Relaxed structures from a DFT study of these cases:
- an O vacancy near the interface of amorphous Al2O3 on amorphous In3GaZn2O8
- an O vacancy with added NH near the interface of amorphous Al2O3 on amorphous In3GaZn2O8

They can include metastable forms and reference structures, such as a clean host or a free molecule. Learned potentials proposed many of the starting structures, and made any amorphous part.

A periodic cell (Al52Ga10HIn30NO157Zn20), relaxed in r2SCAN:
271
Lattice="11 0 0 0 11 0 0 0 26.1985" pbc="T T T"
O 7.537 9.481 0.249
O 0.322 10.069 0.206
In 8.237 3.529 0.394
In 2.548 3.754 0.642
O 5.54 7.172 0.629
Zn 6.929 0.245 0.808
Zn 3.587 0.344 0.77
O 9.215 5.192 1.015
Ga 5.726 5.28 1.051
In 3.462 7.462 1.105
In 9.392 9.109 1.079
O 5.967 3.199 1.154
O 1.308 7.737 1.159
O 3.848 5.225 1.42
In 0.082 6.033 1.414
Zn 0.041 2.425 1.623
O 9.173 2.248 1.71
O 3.266 9.681 1.74
O 3.286 2.041 1.912
Zn 1.329 9.718 1.957
O 1.03 3.987 2.264
O 5.849 0.113 2.433
O 9.442 7.497 2.414
O 0.857 0.795 2.563
O 8.854 10.52 2.578
Zn 8.454 5.732 2.724
In 5.328 2.123 2.795
O 6.519 5.639 2.763
O 3.931 7.27 3.168
Zn 4.124 5.192 3.421
Ga 10.325 0.095 3.515
Ga 2.336 1.542 3.47
Zn 8.865 2.732 3.535
O 0.569 6.516 3.618
O 0.246 9.443 3.639
In 4.283 9.461 3.569
O 7.157 1.97 3.943
O 9.437 4.508 4.019
Ga 10.194 7.74 4.125
O 4.708 3.528 4.207
O 6.151 8.927 4.215
In 7.267 10.702 4.15
O 3.548 0.377 4.276
In 0.646 4.442 4.314
Zn 2.31 7.127 4.296
O 10.039 1.506 4.611
In 6.417 6.892 4.579
O 2.656 5.293 4.827
O 1.765 2.582 4.881
O 8.542 7.134 5.019
O 2.948 8.723 5.227
Zn 1.182 9.495 5.382
In 6.314 2.882 5.632
O 8.846 10.163 5.578
O 6.853 4.998 5.687
O 10.848 8.101 5.908
Zn 4.314 0.501 6.047
O 6.347 0.488 5.989
In 8.961 4.994 6.069
In 3.144 3.888 6.19
O 0.111 4.847 6.308
O 5.159 6.932 6.277
In 9.157 1.044 6.48
Zn 1.17 1.595 6.517
O 4.516 2.374 6.614
O 8.131 2.953 6.753
In 8.879 8.41 6.854
O 1.18 10.663 6.868
Zn 0.392 6.569 7.071
In 3.888 8.259 7.128
Zn 5.864 5.479 7.323
O 10.612 1.986 7.523
O 4.298 10.303 7.615
O 2.12 2.838 7.728
O 9.365 6.428 7.665
O 1.788 7.764 7.871
O 7.17 8.736 8.003
In 6.431 10.753 8.005
O 4.175 4.714 8.074
Ga 0.93 9.473 8.22
O 8.358 0.551 8.391
In 3.991 2.543 8.699
O 10.175 9.161 8.806
O 5.948 1.707 8.913
In 7.783 2.769 8.857
O 6.833 4.822 8.922
In 0.376 3.018 9.105
O 4.379 8.031 9.242
Zn 8.644 5.597 9.262
O 9.438 3.846 9.724
Zn 2.292 7.506 9.815
O 1.812 9.651 9.843
In 6.564 8.155 9.929
In 3.949 10.109 9.868
O 3.248 1.079 10.001
In 4.828 5.196 10.05
In 9.271 0.061 10.175
O 6.073 10.203 10.208
O 10.847 1.343 10.396
O 1.841 3.74 10.375
O 8.512 7.194 10.429
Ga 10.164 8.053 10.353
O 0.537 6.903 10.609
Zn 1.486 0.429 10.672
O 4.635 3.24 10.717
Zn 5.954 1.628 10.914
O 7.954 1.663 10.892
O 3.216 6.306 11.044
O 6.029 6.473 11.17
O 9.859 9.513 11.537
Ga 2.994 2.743 11.554
In 1.438 5.315 11.83
In 9.237 2.929 11.877
O 3.731 9.513 11.995
Zn 7.891 6.393 12.169
O 2.104 1.282 12.321
In 4.492 7.456 12.304
O 10.86 3.976 12.41
O 5.318 1.198 12.674
O 8.009 4.547 12.695
O 6.256 8.557 12.679
Zn 5.53 10.321 12.731
O 2.893 4.076 12.825
O 10.027 1.408 13.336
Ga 9.927 8.965 13.322
O 8.703 7.57 13.52
Ga 0.857 1.429 13.623
In 2.463 9.459 13.646
O 0.624 8.376 13.746
O 0.926 5.673 13.967
O 3.409 7.539 14.003
Al 0.015 4.191 14.125
Ga 5.896 1.953 14.219
O 5.589 3.807 14.204
Al 7.336 4.188 14.268
Zn 3.756 4.378 14.419
O 7.694 2.432 14.512
In 7.141 8.538 14.582
O 1.321 10.936 14.584
O 6.363 10.491 14.663
O 1 2.865 14.754
O 9.388 9.918 14.845
Al 0.746 7.069 14.953
In 9.17 1.087 15.246
N 9.745 4.484 15.442
O 7.277 5.613 15.396
O 3.084 9.393 15.721
Al 3.642 7.639 15.844
O 4.06 5.774 15.887
O 10.229 7.272 15.906
O 5.638 7.676 15.926
O 5.262 1.546 15.957
H 10.608 4.742 15.98
Al 8.92 6.037 16.094
O 1.937 6.878 16.213
Al 6.161 0.046 16.306
O 3.071 3.521 16.263
Al 9.776 8.963 16.335
Al 1.839 10.528 16.278
Al 5.752 5.852 16.414
Al 1.246 2.643 16.537
O 8.092 8.368 16.632
Al 2.452 5.203 16.726
O 7.848 0.362 16.811
O 10.419 2.027 16.76
O 2.093 1.147 16.883
O 0.293 9.745 16.942
Al 4.554 2.842 16.974
O 0.815 4.344 17.083
O 5.703 4.183 17.241
Al 9.626 3.556 17.302
O 5.505 9.833 17.393
Al 6.525 8.261 17.502
O 8.818 5.211 17.708
O 7.958 2.876 17.807
O 3.859 7.764 17.863
O 6.554 6.422 17.992
Al 7.197 4.455 18.172
O 2.594 10.265 18.227
Al 7.89 1.22 18.359
Al 4.089 9.415 18.351
O 4.2 2.031 18.474
O 2.621 5.324 18.485
Al 2.534 1.139 18.727
Al 0.828 9.639 18.676
O 1.437 2.588 18.808
Al 1.119 4.4 19.037
Al 2.711 6.991 18.963
O 10.166 3.505 19.103
O 6.441 0.614 19.174
O 1.319 8.021 19.159
O 6.813 8.57 19.256
O 10.133 9.116 19.262
O 9.302 0.902 19.372
O 0.042 5.78 19.416
O 0.773 0.233 19.542
Al 10.862 1.884 19.491
Al 7.184 6.837 19.717
O 7.428 4.76 19.911
Al 9.415 5.06 19.861
Al 10.644 7.457 19.895
Al 5.049 1.568 19.992
O 8.902 6.832 20.026
O 4.511 9.392 20.147
Al 6.354 10.02 20.303
Al 9.453 10.371 20.263
O 3.318 0.909 20.426
O 3.398 6.835 20.577
O 1.808 4.347 20.895
O 5.898 6.439 20.897
O 5.871 2.862 20.983
O 7.947 10.241 21.079
O 0.403 1.932 21.251
Al 6.1 4.672 21.329
Al 4.796 7.806 21.32
Al 0.926 0.223 21.443
O 5.541 0.395 21.4
O 2.043 9.849 21.544
Al 3.761 10.505 21.497
O 9.803 4.664 21.577
Al 2.908 5.527 21.645
O 0.12 7.46 21.611
O 10.39 10.426 21.732
O 6.137 8.827 21.987
Al 1.332 3.123 22.069
O 4.327 4.608 22.215
Al 6.476 1.712 22.311
Al 1.665 8.178 22.387
Al 0.067 5.777 22.487
O 3.59 8.316 22.601
O 8.14 2.311 22.683
Al 7.527 9.607 22.669
O 7.148 4.872 22.835
O 1.845 6.328 22.806
Al 8.797 4.125 22.944
O 2.719 2.439 23.005
O 0.586 4.064 23.316
O 3.944 10.94 23.306
O 0.977 0.439 23.433
Al 10.423 10.025 23.43
Al 4.103 3.421 23.513
O 8.948 8.924 23.48
O 6.996 0.108 23.579
O 5.549 2.408 23.694
O 9.768 5.903 23.735
Al 2.609 0.884 23.88
O 0.708 8.823 23.862
O 4.962 6.453 24.093
Al 6.509 5.773 24.238
Al 4.098 7.921 24.223
Al 8.512 1.528 24.258
Al 9.205 7.391 24.41
Al 5.376 10.814 24.356
O 9.797 0.34 24.573
O 9.305 3.378 24.592
O 7.511 7.126 24.846
O 5.338 9.112 24.833
Al 0.037 3.858 24.954
O 3.97 3.4 25.299
Al 0.494 0.616 25.365
O 2.771 8.05 25.356
O 2.313 0.63 25.56
Al 5.651 2.598 25.595
O 6.552 4.616 25.581
Al 0.977 8.411 25.622
O 7.428 1.798 25.655
O 5.157 0.775 25.839
O 10.225 7.762 25.799
Al 6.506 8.221 25.833
O 0.422 2.342 25.859
O 0.985 4.961 25.96

A periodic cell (Al52Ga10HIn30NO157Zn20), relaxed in HSE06:
271
Lattice="11 0 0 0 11 0 0 0 26.1985" pbc="T T T"
O 7.539 9.459 0.25
O 0.334 10.054 0.206
In 8.243 3.512 0.401
O 5.53 7.173 0.609
In 2.582 3.745 0.659
Zn 6.934 0.221 0.808
Zn 3.607 0.334 0.778
O 9.247 5.158 1.02
Ga 5.741 5.291 1.046
O 5.995 3.188 1.142
In 3.466 7.459 1.098
O 1.317 7.704 1.139
In 9.383 9.088 1.087
O 3.87 5.216 1.414
In 0.103 6.004 1.422
Zn 0.059 2.406 1.619
O 9.187 2.249 1.711
O 3.274 9.666 1.745
O 3.304 2.033 1.915
Zn 1.338 9.712 1.949
O 1.054 3.964 2.274
O 5.859 0.124 2.429
O 9.465 7.478 2.399
O 0.871 0.785 2.572
O 8.859 10.5 2.574
O 6.534 5.664 2.747
Zn 8.472 5.718 2.72
In 5.359 2.122 2.777
O 3.925 7.259 3.149
Zn 4.133 5.174 3.419
Ga 10.329 0.081 3.502
Ga 2.353 1.535 3.472
Zn 8.882 2.708 3.541
O 0.58 6.494 3.604
O 0.249 9.432 3.623
In 4.27 9.443 3.575
O 7.167 1.96 3.944
O 9.448 4.492 4.02
Ga 10.208 7.723 4.106
O 4.741 3.508 4.176
O 6.144 8.93 4.189
In 7.262 10.7 4.154
O 3.539 0.351 4.278
In 0.658 4.429 4.311
Zn 2.325 7.096 4.292
O 10.046 1.477 4.608
In 6.437 6.904 4.576
O 2.675 5.265 4.833
O 1.78 2.579 4.875
O 8.545 7.14 4.99
O 2.944 8.705 5.211
Zn 1.183 9.483 5.374
In 6.319 2.891 5.609
O 8.831 10.175 5.58
O 6.864 5.002 5.675
O 10.841 8.095 5.879
Zn 4.332 0.522 6.037
O 6.353 0.495 5.982
In 8.968 4.98 6.054
In 3.125 3.881 6.217
O 0.116 4.86 6.281
O 5.164 6.943 6.253
In 9.161 1.047 6.478
Zn 1.164 1.592 6.509
O 4.533 2.401 6.607
O 8.117 2.948 6.739
In 8.887 8.409 6.82
O 1.159 10.661 6.85
Zn 0.379 6.578 7.06
In 3.896 8.272 7.099
Zn 5.853 5.475 7.299
O 10.602 2.046 7.475
O 9.35 6.42 7.628
O 4.318 10.301 7.589
O 2.135 2.809 7.733
O 1.793 7.774 7.832
O 7.174 8.748 7.938
In 6.444 10.766 7.988
O 4.171 4.713 8.075
Ga 0.936 9.475 8.204
O 8.366 0.557 8.388
In 4.005 2.539 8.699
In 7.777 2.772 8.836
O 10.186 9.147 8.763
O 5.957 1.713 8.92
O 6.822 4.824 8.905
In 0.373 2.994 9.101
Zn 8.639 5.588 9.236
O 4.371 8.043 9.192
O 9.433 3.83 9.683
Zn 2.289 7.531 9.776
In 6.551 8.145 9.826
O 1.842 9.648 9.81
In 3.975 10.103 9.847
O 3.299 1.06 9.985
In 4.831 5.201 10.038
In 9.268 0.093 10.181
O 6.084 10.167 10.16
O 10.897 1.285 10.306
O 1.854 3.754 10.331
Ga 10.142 8.062 10.307
O 8.494 7.205 10.375
O 0.525 6.924 10.563
Zn 1.544 0.429 10.653
O 4.62 3.26 10.713
Zn 5.955 1.651 10.927
O 7.967 1.675 10.878
O 3.213 6.332 11.014
O 5.984 6.545 11.105
O 9.832 9.514 11.5
Ga 2.98 2.799 11.556
In 1.432 5.343 11.746
In 9.179 2.999 11.868
O 3.702 9.538 12.012
Zn 7.824 6.434 12.117
O 2.091 1.341 12.297
O 10.884 3.972 12.286
In 4.457 7.494 12.279
O 7.848 4.547 12.503
O 5.311 1.214 12.683
O 6.195 8.543 12.739
O 2.886 4.143 12.816
Zn 5.505 10.332 12.811
O 10.009 1.428 13.295
Ga 9.893 8.965 13.282
O 8.666 7.588 13.48
Ga 0.827 1.451 13.583
O 0.6 8.424 13.747
In 2.45 9.46 13.669
O 0.866 5.738 13.864
Al 0.01 4.247 13.995
O 3.401 7.538 14.01
Ga 5.853 2.051 14.198
O 5.645 3.895 14.233
Al 7.487 4.234 14.212
O 7.659 2.401 14.407
Zn 3.819 4.504 14.361
In 7.097 8.485 14.606
O 1.351 10.99 14.577
O 0.961 2.93 14.679
O 6.351 10.45 14.689
O 9.404 9.929 14.81
N 9.409 4.449 14.864
Al 0.716 7.083 14.908
In 9.072 1.043 15.163
O 7.238 5.726 15.332
H 9.44 3.589 15.402
O 3.014 9.373 15.743
O 10.17 7.244 15.828
O 5.217 1.57 15.924
O 4.032 5.766 15.924
Al 8.955 5.925 15.914
Al 3.605 7.624 15.86
O 5.59 7.685 15.971
O 1.88 6.832 16.18
Al 6.125 0.065 16.298
O 2.993 3.525 16.282
Al 9.747 8.95 16.289
Al 1.788 10.541 16.285
Al 1.184 2.665 16.431
Al 5.755 5.857 16.396
O 10.321 2.13 16.6
O 8.055 8.501 16.624
Al 2.371 5.183 16.728
O 7.801 0.427 16.793
O 1.964 1.171 16.917
O 0.254 9.723 16.947
Al 4.527 2.872 16.957
O 0.647 4.279 17.11
O 5.731 4.178 17.222
O 5.469 9.855 17.404
Al 9.774 3.555 17.52
O 8.877 5.129 17.502
Al 6.519 8.284 17.496
O 8.028 2.885 17.899
O 3.802 7.762 17.868
O 6.617 6.407 17.967
Al 7.252 4.466 18.121
O 2.558 10.286 18.22
Al 4.051 9.417 18.342
Al 7.898 1.222 18.364
O 4.186 2.041 18.455
O 2.535 5.314 18.477
Al 2.518 1.16 18.733
Al 0.803 9.632 18.688
O 1.413 2.576 18.93
Al 2.683 6.974 18.975
Al 1.1 4.374 19.117
O 6.447 0.613 19.174
O 1.302 8.012 19.171
O 10.176 3.488 19.268
O 6.789 8.551 19.25
O 10.132 9.097 19.296
O 9.321 0.891 19.373
O 0.009 5.756 19.458
O 0.751 0.2 19.615
Al 10.878 1.854 19.625
Al 7.188 6.823 19.698
O 7.481 4.775 19.879
Al 10.644 7.447 19.923
Al 5.055 1.565 19.972
Al 9.409 5.062 20.003
O 8.9 6.827 20.051
O 4.497 9.385 20.138
Al 6.349 10.013 20.29
Al 9.47 10.366 20.279
O 3.339 0.9 20.406
O 3.401 6.803 20.57
O 1.806 4.349 20.943
O 5.902 6.416 20.878
O 5.888 2.863 20.971
O 7.948 10.228 21.062
Al 6.108 4.664 21.332
Al 4.799 7.797 21.298
O 5.548 0.395 21.392
O 0.408 1.901 21.353
Al 0.922 0.186 21.513
Al 3.771 10.507 21.486
O 0.139 7.429 21.633
O 2.059 9.837 21.574
O 9.815 4.654 21.668
Al 2.92 5.526 21.678
O 10.376 10.408 21.771
O 6.136 8.823 21.957
Al 1.351 3.116 22.116
O 4.335 4.591 22.228
Al 6.483 1.707 22.304
Al 1.675 8.166 22.407
Al 0.093 5.768 22.552
O 3.6 8.284 22.591
Al 7.525 9.596 22.649
O 8.141 2.308 22.701
O 7.152 4.868 22.84
O 1.865 6.326 22.841
O 2.737 2.421 23.026
Al 8.79 4.109 23.001
O 3.958 10.929 23.297
O 0.621 4.066 23.359
O 0.998 0.406 23.463
Al 4.12 3.404 23.526
O 8.928 8.899 23.478
Al 10.401 9.986 23.459
O 7.008 0.096 23.564
O 5.561 2.39 23.693
O 9.788 5.896 23.787
Al 2.63 0.863 23.896
O 0.7 8.8 23.87
O 4.966 6.445 24.091
Al 6.508 5.767 24.245
Al 4.105 7.913 24.219
Al 8.515 1.502 24.26
Al 5.391 10.809 24.341
Al 9.201 7.384 24.428
O 9.8 0.318 24.574
O 9.319 3.359 24.611
O 7.509 7.116 24.846
O 5.353 9.105 24.808
Al 0.051 3.83 24.983
O 3.992 3.383 25.307
Al 0.511 0.589 25.361
O 2.782 8.056 25.352
O 2.331 0.615 25.57
Al 5.667 2.575 25.596
O 6.573 4.622 25.59
Al 0.979 8.402 25.63
O 7.438 1.785 25.651
O 5.171 0.757 25.828
O 10.216 7.781 25.802
Al 6.505 8.214 25.82
O 0.425 2.306 25.858
O 1.009 4.919 25.988
